Relaxed surfaces of TaIr (Cmcm)

Miller indices refer to the conventional cell with roughly a = 3.0 Å, b = 10.1 Å, c = 4.4 Å. A slab's termination, or an adsorbate's site, needn't be the most stable one. Unless it was free, the lattice is the bulk crystal's, which may come from another functional.

A (010) slab (6 Ir and 6 Ta atoms), relaxed in r2SCAN:
12
Lattice="2.9616 0 0 0 4.3909 0 0 0 28.1842" pbc="T T F"
Ir 0 1.098 7.584
Ta 1.481 3.293 8.073
Ta 0 1.098 10.053
Ir 1.481 3.293 10.613
Ir 1.481 1.098 12.506
Ta 0 3.293 13.074
Ta 1.481 1.098 15.11
Ir 0 3.293 15.678
Ir 0 1.098 17.571
Ta 1.481 3.293 18.132
Ta 0 1.098 20.111
Ir 1.481 3.293 20.6

A (111) slab (14 Ir and 14 Ta atoms), relaxed in r2SCAN:
28
Lattice="5.2599 0 0 -0.8338 5.2303 0 0 0 29.9684" pbc="T T F"
Ir 0.565 5.181 7.54
Ta 1.475 2.659 7.589
Ta 3.92 0.495 8.034
Ir 3.916 3.142 8.197
Ir 0.5 1.803 9.825
Ta 0.657 4.475 9.917
Ta 3.02 2.196 10.437
Ir 3.16 4.944 10.556
Ir -0.364 3.37 12.218
Ta 0.613 0.835 12.361
Ta 2.152 3.776 12.839
Ir 3.118 1.246 12.984
Ir 4.067 4.92 14.609
Ta -0.219 2.399 14.743
Ta 2.144 0.091 15.225
Ir 2.284 2.8 15.359
Ir 4.066 1.244 16.984
Ta 4.199 3.945 17.13
Ta 1.312 1.655 17.607
Ir 1.455 4.351 17.75
Ir 3.191 2.776 19.413
Ta 4.165 0.294 19.531
Ir 1.425 0.687 20.143
Ta 0.434 3.245 20.051
Ir 2.435 4.578 21.772
Ta 3.265 1.995 21.934
Ir 0.526 2.539 22.428
Ta -0.384 5.062 22.379
